Relaxed structures from a DFT study of flake-C10 adsorbed on Rh(211)

They can include metastable forms and reference structures, such as a clean host or a free molecule. Learned potentials proposed many of the starting structures, and made any amorphous part.

A slab (C10Rh120), relaxed in rev-vdW-DF2 with the first 60 atoms held:
130
Lattice="13.4753 0 0 -2.6951 13.2031 0 0 0 22.5" pbc="T T F"
Rh 6.738 0 6
Rh -0.27 1.32 6
Rh 6.199 2.641 6
Rh -0.808 3.961 6
Rh 5.66 5.281 6
Rh -1.347 6.601 6
Rh 5.121 7.922 6
Rh -1.887 9.242 6
Rh 4.582 10.562 6
Rh -2.426 11.883 6
Rh 2.156 0.44 6.778
Rh 8.624 1.76 6.778
Rh 1.617 3.081 6.778
Rh 8.085 4.401 6.778
Rh 1.078 5.721 6.778
Rh 7.546 7.042 6.778
Rh 0.539 8.362 6.778
Rh 7.007 9.682 6.778
Rh 0 11.002 6.778
Rh 6.468 12.323 6.778
Rh 11.05 0.88 7.556
Rh 4.043 2.2 7.556
Rh 10.511 3.521 7.556
Rh 3.504 4.841 7.556
Rh 9.972 6.161 7.556
Rh 2.965 7.482 7.556
Rh 9.433 8.802 7.556
Rh 2.426 10.122 7.556
Rh 8.894 11.443 7.556
Rh 1.887 12.763 7.556
Rh 0 0 8.334
Rh 6.468 1.32 8.334
Rh -0.539 2.641 8.334
Rh 5.929 3.961 8.334
Rh -1.078 5.281 8.334
Rh 5.39 6.601 8.334
Rh -1.617 7.922 8.334
Rh 4.851 9.242 8.334
Rh -2.156 10.562 8.334
Rh 4.312 11.883 8.334
Rh 8.894 0.44 9.112
Rh 1.887 1.76 9.112
Rh 8.355 3.081 9.112
Rh 1.347 4.401 9.112
Rh 7.816 5.721 9.112
Rh 0.808 7.042 9.112
Rh 7.277 8.362 9.112
Rh 0.27 9.682 9.112
Rh 6.738 11.002 9.112
Rh -0.269 12.323 9.112
Rh 4.312 0.88 9.89
Rh 10.78 2.2 9.89
Rh 3.773 3.521 9.89
Rh 10.241 4.841 9.89
Rh 3.234 6.161 9.89
Rh 9.702 7.482 9.89
Rh 2.695 8.802 9.89
Rh 9.163 10.122 9.89
Rh 2.156 11.443 9.89
Rh 8.624 12.763 9.89
Rh 6.188 2.635 10.649
Rh 12.643 3.956 10.646
Rh 11.567 9.244 10.638
Rh 4.034 13.198 10.649
Rh 13.18 1.319 10.665
Rh 5.638 5.276 10.653
Rh 12.106 6.602 10.659
Rh 5.107 7.919 10.662
Rh 4.571 10.555 10.663
Rh 11.017 11.904 10.651
Rh 2.115 0.445 11.389
Rh 8.595 1.745 11.403
Rh 1.583 3.072 11.395
Rh 8.058 4.397 11.401
Rh 1.032 5.719 11.406
Rh 7.516 7.028 11.398
Rh 0.513 8.354 11.378
Rh 6.997 9.673 11.4
Rh -0.031 11.033 11.36
Rh 6.445 12.313 11.395
Rh 11.051 0.86 12.199
Rh 4.052 2.192 12.177
Rh 10.503 3.506 12.185
Rh 3.492 4.839 12.167
Rh 9.969 6.165 12.208
Rh 2.939 7.479 12.195
Rh 9.432 8.77 12.199
Rh 2.464 10.124 12.183
Rh 8.874 11.449 12.193
Rh 1.911 12.742 12.203
Rh 11.305 10.582 12.899
Rh 6.464 1.319 13.03
Rh 12.934 2.64 13.033
Rh 5.935 3.951 13.027
Rh 12.378 5.242 13.009
Rh 5.375 6.576 13.041
Rh 4.846 9.236 13.038
Rh 4.287 11.884 13.043
Rh -1.588 7.95 13.05
Rh -0.008 0.045 13.255
Rh 0.284 9.733 13.576
Rh 8.866 0.42 13.703
Rh 1.903 1.809 13.7
Rh 8.337 3.079 13.695
Rh 1.331 4.389 13.704
Rh 7.826 5.728 13.708
Rh 7.244 8.299 13.689
Rh 6.655 11.005 13.697
Rh -0.23 12.406 13.711
Rh 0.744 6.931 13.817
Rh 4.315 0.903 14.437
Rh 10.71 2.181 14.421
Rh 3.747 3.517 14.41
Rh 10.186 4.802 14.434
Rh 3.195 6.112 14.421
Rh 8.977 9.993 14.434
Rh 2.594 8.686 14.504
Rh 9.925 7.47 14.574
Rh 2.016 11.393 14.586
Rh 8.514 12.735 14.557
C -2.426 12.414 15.082
C -0.321 7.983 15.184
C -1.698 8.354 15.343
C -1.14 12.013 15.41
C 0.784 8.876 15.47
C 9.963 11.611 15.516
C 0.563 10.277 15.659
C 10.279 10.285 15.834
C -1.906 9.714 15.891
C -0.804 10.701 15.886

A slab (C10Rh120), relaxed in rev-vdW-DF2 with the first 60 atoms held:
130
Lattice="13.4753 0 0 -2.6951 13.2031 0 0 0 22.5" pbc="T T F"
Rh 6.738 0 6
Rh -0.27 1.32 6
Rh 6.199 2.641 6
Rh -0.808 3.961 6
Rh 5.66 5.281 6
Rh -1.347 6.601 6
Rh 5.121 7.922 6
Rh -1.887 9.242 6
Rh 4.582 10.562 6
Rh -2.426 11.883 6
Rh 2.156 0.44 6.778
Rh 8.624 1.76 6.778
Rh 1.617 3.081 6.778
Rh 8.085 4.401 6.778
Rh 1.078 5.721 6.778
Rh 7.546 7.042 6.778
Rh 0.539 8.362 6.778
Rh 7.007 9.682 6.778
Rh 0 11.002 6.778
Rh 6.468 12.323 6.778
Rh 11.05 0.88 7.556
Rh 4.043 2.2 7.556
Rh 10.511 3.521 7.556
Rh 3.504 4.841 7.556
Rh 9.972 6.161 7.556
Rh 2.965 7.482 7.556
Rh 9.433 8.802 7.556
Rh 2.426 10.122 7.556
Rh 8.894 11.443 7.556
Rh 1.887 12.763 7.556
Rh 0 0 8.334
Rh 6.468 1.32 8.334
Rh -0.539 2.641 8.334
Rh 5.929 3.961 8.334
Rh -1.078 5.281 8.334
Rh 5.39 6.601 8.334
Rh -1.617 7.922 8.334
Rh 4.851 9.242 8.334
Rh -2.156 10.562 8.334
Rh 4.312 11.883 8.334
Rh 8.894 0.44 9.112
Rh 1.887 1.76 9.112
Rh 8.355 3.081 9.112
Rh 1.347 4.401 9.112
Rh 7.816 5.721 9.112
Rh 0.808 7.042 9.112
Rh 7.277 8.362 9.112
Rh 0.27 9.682 9.112
Rh 6.738 11.002 9.112
Rh -0.269 12.323 9.112
Rh 4.312 0.88 9.89
Rh 10.78 2.2 9.89
Rh 3.773 3.521 9.89
Rh 10.241 4.841 9.89
Rh 3.234 6.161 9.89
Rh 9.702 7.482 9.89
Rh 2.695 8.802 9.89
Rh 9.163 10.122 9.89
Rh 2.156 11.443 9.89
Rh 8.624 12.763 9.89
Rh 6.174 2.652 10.638
Rh -2.415 11.884 10.642
Rh 4.024 13.196 10.629
Rh 13.197 1.325 10.659
Rh 12.642 3.954 10.671
Rh 5.639 5.29 10.657
Rh 12.102 6.594 10.656
Rh 5.099 7.926 10.688
Rh 11.568 9.238 10.658
Rh 4.553 10.547 10.659
Rh 6.455 12.294 11.34
Rh 2.154 0.441 11.389
Rh 8.59 1.772 11.368
Rh 1.59 3.074 11.402
Rh 8.049 4.387 11.435
Rh 1.04 5.714 11.4
Rh 7.506 7.039 11.43
Rh 0.5 8.357 11.4
Rh 6.984 9.658 11.382
Rh -0.016 11.002 11.402
Rh 11.089 0.881 12.18
Rh 4.027 2.208 12.187
Rh 10.485 3.485 12.23
Rh 3.488 4.856 12.185
Rh 9.96 6.139 12.187
Rh 2.96 7.498 12.2
Rh 9.411 8.789 12.198
Rh 2.396 10.111 12.195
Rh 8.947 11.442 12.159
Rh 1.878 12.768 12.171
Rh 0.05 0.012 13.004
Rh 6.44 1.341 12.969
Rh 5.895 3.997 13.013
Rh 5.375 6.616 13.044
Rh 11.831 7.91 13.027
Rh -2.133 10.584 13.023
Rh 4.321 11.916 12.992
Rh 12.891 2.645 13.066
Rh 12.374 5.27 13.051
Rh 4.799 9.286 13.263
Rh 8.961 0.437 13.545
Rh 6.822 11.001 13.596
Rh 1.882 1.761 13.705
Rh 1.32 4.391 13.697
Rh 7.787 5.716 13.733
Rh 0.773 7.041 13.694
Rh 0.226 9.67 13.701
Rh -0.267 12.35 13.721
Rh 8.215 3.047 13.917
Rh 7.244 8.336 13.896
Rh 3.701 3.535 14.426
Rh 10.156 4.787 14.433
Rh 3.153 6.15 14.427
Rh 9.681 7.412 14.437
Rh 2.105 11.446 14.45
Rh 4.365 0.935 14.486
Rh 2.552 8.773 14.473
Rh 9.271 10.011 14.518
Rh 8.729 12.793 14.468
Rh 10.544 2.09 14.634
C 6.387 0.643 14.981
C 5.305 10.3 15.039
C 7.603 1.446 15.129
C 3.803 12.387 15.053
C 6.581 9.696 15.294
C 5.025 11.712 15.425
C 8.824 0.844 15.559
C 7.685 10.561 15.637
C 7.512 11.956 15.79
C 6.21 12.591 15.765

A slab (C10Rh120), relaxed in rev-vdW-DF2 with the first 60 atoms held:
130
Lattice="13.4753 0 0 -2.6951 13.2031 0 0 0 22.5" pbc="T T F"
Rh 6.738 0 6
Rh -0.27 1.32 6
Rh 6.199 2.641 6
Rh -0.808 3.961 6
Rh 5.66 5.281 6
Rh -1.347 6.601 6
Rh 5.121 7.922 6
Rh -1.887 9.242 6
Rh 4.582 10.562 6
Rh -2.426 11.883 6
Rh 2.156 0.44 6.778
Rh 8.624 1.76 6.778
Rh 1.617 3.081 6.778
Rh 8.085 4.401 6.778
Rh 1.078 5.721 6.778
Rh 7.546 7.042 6.778
Rh 0.539 8.362 6.778
Rh 7.007 9.682 6.778
Rh 0 11.002 6.778
Rh 6.468 12.323 6.778
Rh 11.05 0.88 7.556
Rh 4.043 2.2 7.556
Rh 10.511 3.521 7.556
Rh 3.504 4.841 7.556
Rh 9.972 6.161 7.556
Rh 2.965 7.482 7.556
Rh 9.433 8.802 7.556
Rh 2.426 10.122 7.556
Rh 8.894 11.443 7.556
Rh 1.887 12.763 7.556
Rh 0 0 8.334
Rh 6.468 1.32 8.334
Rh -0.539 2.641 8.334
Rh 5.929 3.961 8.334
Rh -1.078 5.281 8.334
Rh 5.39 6.601 8.334
Rh -1.617 7.922 8.334
Rh 4.851 9.242 8.334
Rh -2.156 10.562 8.334
Rh 4.312 11.883 8.334
Rh 8.894 0.44 9.112
Rh 1.887 1.76 9.112
Rh 8.355 3.081 9.112
Rh 1.347 4.401 9.112
Rh 7.816 5.721 9.112
Rh 0.808 7.042 9.112
Rh 7.277 8.362 9.112
Rh 0.27 9.682 9.112
Rh 6.738 11.002 9.112
Rh -0.269 12.323 9.112
Rh 4.312 0.88 9.89
Rh 10.78 2.2 9.89
Rh 3.773 3.521 9.89
Rh 10.241 4.841 9.89
Rh 3.234 6.161 9.89
Rh 9.702 7.482 9.89
Rh 2.695 8.802 9.89
Rh 9.163 10.122 9.89
Rh 2.156 11.443 9.89
Rh 8.624 12.763 9.89
Rh 6.715 -0.001 10.642
Rh -0.271 1.323 10.638
Rh 6.176 2.647 10.65
Rh 12.648 3.95 10.648
Rh 12.105 6.593 10.643
Rh 11.582 9.243 10.636
Rh -2.415 11.891 10.622
Rh 5.63 5.288 10.674
Rh 5.102 7.91 10.666
Rh 4.548 10.549 10.675
Rh 2.14 0.439 11.399
Rh 8.589 1.751 11.405
Rh 1.595 3.07 11.407
Rh 8.04 4.404 11.399
Rh 1.048 5.703 11.398
Rh 7.5 7.048 11.426
Rh 0.504 8.346 11.394
Rh 6.983 9.682 11.401
Rh -0.025 11 11.388
Rh 6.442 12.329 11.381
Rh 8.93 11.473 12.133
Rh 11.03 0.883 12.167
Rh 4.052 2.175 12.226
Rh 10.5 3.514 12.165
Rh 3.505 4.831 12.211
Rh 9.95 6.162 12.167
Rh 2.941 7.45 12.192
Rh 9.422 8.82 12.17
Rh 2.412 10.105 12.197
Rh 1.878 12.772 12.197
Rh 0.007 0.02 13.027
Rh 6.473 1.378 12.971
Rh 12.92 2.622 13.028
Rh 5.922 3.991 13.042
Rh 12.368 5.25 13.024
Rh 11.807 7.899 13.007
Rh 4.856 9.238 13.042
Rh 11.288 10.595 12.998
Rh 4.32 11.901 13.016
Rh 5.392 6.606 13.264
Rh 0.12 9.669 13.647
Rh 1.895 1.743 13.703
Rh 8.345 3.106 13.703
Rh 1.304 4.37 13.704
Rh 7.826 5.719 13.715
Rh 0.68 6.962 13.675
Rh 6.858 11.094 13.699
Rh -0.316 12.351 13.695
Rh 8.828 0.517 13.836
Rh 7.341 8.44 13.858
Rh 10.726 2.21 14.41
Rh 3.717 3.481 14.438
Rh 10.197 4.84 14.409
Rh 9.68 7.473 14.415
Rh 2.307 8.732 14.45
Rh 9.202 10.176 14.416
Rh 8.652 12.822 14.411
Rh 1.912 11.331 14.467
Rh 4.635 0.748 14.597
Rh 3.107 6.079 14.551
C 5.081 7.844 14.853
C 4.882 12.575 15
C 5.831 9.014 15.07
C 5.671 11.411 15.209
C 3.482 12.547 15.424
C 3.838 7.677 15.559
C 5.262 10.178 15.767
C 3.107 11.322 16.009
C 3.283 8.832 16.128
C 3.885 10.123 16.235
